Trigonal Ac2SiBr2 from first principles

The starting structure is a guess, made by putting other elements into another crystal's structure, and relaxing or resizing it with learned potentials.

VASP relaxed the cell in rev-vdW-DF2, with PBE PAW potentials (Si, Br, Ac), a 450 eV cutoff, Gaussian smearing of 0.02 eV. That geometry also served for the hybrid SCAN0 (VASP). A copy was also relaxed with the machine-learned potential SevenNet-0+D3(BJ).

Computing times, on virtual CPUs of a shared Intel Xeon server
Method | k-points | One run
rev-vdW-DF2 (VASP) | 6×6×3 | 88 s on 1 CPU
TASK (VASP) | 6×6×3 | 85 s on 1 CPU
SCAN0 (VASP) | 4×4×2 | 2.9 min on 4 CPUs
SevenNet-0+D3(BJ) | n/a | under 1 s on 1 CPU
One run is the wall time to compute the 5-atom cell from scratch, at fixed geometry with those k-points, plus any analysis of its bands, orbitals and charges, which differs between methods.

Spin-orbit coupling is left out of the properties listed below, though the crystal holds Ac. The formation energy's elemental references include the Br2 molecule. SCAN0 is a global hybrid on the meta-GGA SCAN. SCAN0 typically makes a semiconductor's gap 0.7 eV too wide.

Method | Band gap (eV) | Formation energy (eV/atom) | Volume per atom (Å³) | Bulk modulus (GPa)
rev-vdW-DF2 | 0.36 | −1.543 | 35.91 | 25
SCAN0 | 1.68 | n/a | n/a | n/a
SevenNet-0+D3(BJ) | n/a | −1.433 | 32.36 | n/a

In rev-vdW-DF2 the gap is nearly direct; the valence edge is mainly Si p and Ac d; the conduction edge is mainly Ac d.

At 0 K, rev-vdW-DF2 finds no imaginary vibration at the zone centre, though SevenNet-0+D3(BJ) finds almost no stiffness against one strain.

The crystal is trigonal (P-3m1). Its primitive cell in JSON:
{"lattice_angstrom": [[4.5978, 0.0, 0.0], [-2.2989, 3.9818, 0.0], [0.0, 0.0, 9.8071]], "species": ["Si", "Br", "Br", "Ac", "Ac"], "fractional": [[0.0, 0.0, 0.0], [0.3333, 0.6667, 0.6415], [0.6667, 0.3333, 0.3585], [0.3333, 0.6667, 0.1767], [0.6667, 0.3333, 0.8233]]}